Relaxed structures from a DFT study of these cases:
- trichloro(cyclopentadienyl)hafnium adsorbed on a full inhibitor layer of aniline (bound by aniline → C6H6N* + ½ H2; 1.9 per nm²) on bare Ru(0001)
- the reaction HfCpCl3 → C5H4Cl3Hf* + H* (by C-H scission; HfCpCl3 = trichloro(cyclopentadienyl)hafnium) at a full inhibitor layer of aniline (bound by aniline → C6H6N* + ½ H2; 1.9 per nm²) on bare Ru(0001)
- the reaction [C6H5N]H* + HfCpCl3 → [C6H5N]Hf(C5H5)Cl2* + HCl (HfCpCl3 = trichloro(cyclopentadienyl)hafnium) at a full inhibitor layer of aniline (bound by aniline → C6H6N* + ½ H2; 1.9 per nm²) on bare Ru(0001)
- the reaction HfCpCl3 → Hf(C5H5)Cl2* + Cl* (HfCpCl3 = trichloro(cyclopentadienyl)hafnium) at a full inhibitor layer of aniline (bound by aniline → C6H6N* + ½ H2; 1.9 per nm²) on bare Ru(0001)
- trichloro(cyclopentadienyl)hafnium adsorbed on a full inhibitor layer of aniline (bound by aniline → C6H6N* + ½ H2; 1.9 per nm²), less one molecule per cell, on bare Ru(0001)
- the reaction HfCpCl3 → Hf(C5H5)Cl2* + Cl* (HfCpCl3 = trichloro(cyclopentadienyl)hafnium) at a full inhibitor layer of aniline (bound by aniline → C6H6N* + ½ H2; 1.9 per nm²), less one molecule per cell, on bare Ru(0001)

They can include metastable forms and reference structures, such as a clean host or a free molecule. Learned potentials proposed many of the starting structures, and made any amorphous part.

A slab (C17Cl3H17HfN2Ru100), relaxed in r2SCAN+rVV10 with the first 50 atoms held:
140
Lattice="13.485 0 0 -6.7425 11.6784 0 0 0 25" pbc="T T F"
Ru 0 1.557 6
Ru 2.697 1.557 6
Ru 5.394 1.557 6
Ru 8.091 1.557 6
Ru 10.788 1.557 6
Ru -1.349 3.893 6
Ru 1.348 3.893 6
Ru 4.045 3.893 6
Ru 6.742 3.893 6
Ru 9.439 3.893 6
Ru -2.697 6.229 6
Ru 0 6.229 6
Ru 2.697 6.229 6
Ru 5.394 6.229 6
Ru 8.091 6.229 6
Ru -4.046 8.564 6
Ru -1.349 8.564 6
Ru 1.348 8.564 6
Ru 4.045 8.564 6
Ru 6.742 8.564 6
Ru -5.394 10.9 6
Ru -2.697 10.9 6
Ru 0 10.9 6
Ru 2.697 10.9 6
Ru 5.394 10.9 6
Ru 1.348 0.779 8.126
Ru 4.045 0.779 8.126
Ru 6.742 0.779 8.126
Ru 9.439 0.779 8.126
Ru 12.136 0.779 8.126
Ru 0 3.114 8.126
Ru 2.697 3.114 8.126
Ru 5.394 3.114 8.126
Ru 8.091 3.114 8.126
Ru 10.788 3.114 8.126
Ru -1.349 5.45 8.126
Ru 1.348 5.45 8.126
Ru 4.045 5.45 8.126
Ru 6.742 5.45 8.126
Ru 9.439 5.45 8.126
Ru -2.697 7.786 8.126
Ru 0 7.786 8.126
Ru 2.697 7.786 8.126
Ru 5.394 7.786 8.126
Ru 8.091 7.786 8.126
Ru -4.046 10.121 8.126
Ru -1.349 10.121 8.126
Ru 1.348 10.121 8.126
Ru 4.045 10.121 8.126
Ru 6.742 10.121 8.126
Ru 2.688 1.563 10.238
Ru 10.801 1.552 10.225
Ru 1.347 3.906 10.242
Ru 6.739 3.881 10.244
Ru 9.441 3.907 10.214
Ru 5.39 6.228 10.225
Ru -1.346 8.553 10.24
Ru -2.692 10.897 10.224
Ru 5.398 10.902 10.231
Ru 5.398 1.547 10.261
Ru 8.095 1.548 10.252
Ru -0.014 1.571 10.278
Ru -1.34 3.896 10.274
Ru 4.054 3.892 10.253
Ru -2.696 6.222 10.277
Ru 0.005 6.22 10.264
Ru 2.697 6.233 10.26
Ru 8.083 6.235 10.266
Ru -4.041 8.56 10.268
Ru 1.346 8.565 10.262
Ru 4.042 8.565 10.255
Ru 6.751 8.558 10.26
Ru -5.384 10.903 10.253
Ru -0.002 10.904 10.268
Ru 2.696 10.896 10.258
Ru 1.364 0.801 12.274
Ru 4.029 0.826 12.318
Ru 9.442 0.785 12.279
Ru 12.12 0.768 12.322
Ru 2.693 3.144 12.262
Ru 5.404 3.112 12.294
Ru 8.148 3.099 12.27
Ru 10.737 3.091 12.287
Ru 4.031 5.437 12.341
Ru 6.778 5.391 12.332
Ru 9.457 5.416 12.285
Ru 1.357 5.465 12.292
Ru -2.684 7.768 12.29
Ru 0.056 7.776 12.287
Ru 2.652 7.808 12.308
Ru 5.395 7.792 12.31
Ru -4.04 10.126 12.318
Ru -1.316 10.082 12.337
Ru 1.389 10.1 12.294
Ru 4.05 10.148 12.321
Ru 6.727 10.146 12.284
Ru 6.776 0.796 12.361
Ru 0.057 3.099 12.379
Ru -1.341 5.501 12.384
Ru 8.111 7.776 12.355
Cl 5.539 10.988 14.302
C 2.936 0.025 14.412
C 5.434 0.037 14.446
C 5.564 4.73 14.421
C 4.316 6.847 14.447
C 6.812 6.889 14.439
C 5.543 7.595 14.441
C -2.591 9.573 14.439
C 4.172 0.755 14.451
N 6.588 0.764 14.496
C 4.303 5.419 14.493
C 6.807 5.444 14.481
N 7.966 7.615 14.485
C -3.841 10.273 14.471
C -1.332 10.262 14.487
H 2.026 0.56 14.689
Hf -1.947 3.465 14.687
H 5.59 3.669 14.688
H 8.742 7.001 14.74
H 3.409 7.376 14.737
H -2.598 8.518 14.717
H 7.366 0.169 14.782
H -4.721 9.756 14.838
H 4.181 1.755 14.87
Cl 0.432 2.884 14.856
H 3.441 4.906 14.905
H 7.694 4.942 14.853
Cl -1.512 5.866 14.885
H 5.548 8.587 14.873
H -0.463 9.752 14.891
H 8.414 2.814 15.152
H 10.059 0.723 15.286
C 9.335 2.786 15.719
C 10.195 1.664 15.802
C 9.878 3.81 16.53
C 11.26 1.989 16.676
H 9.466 4.799 16.672
H 12.086 1.343 16.932
C 11.07 3.319 17.122
H -1.761 3.87 17.781
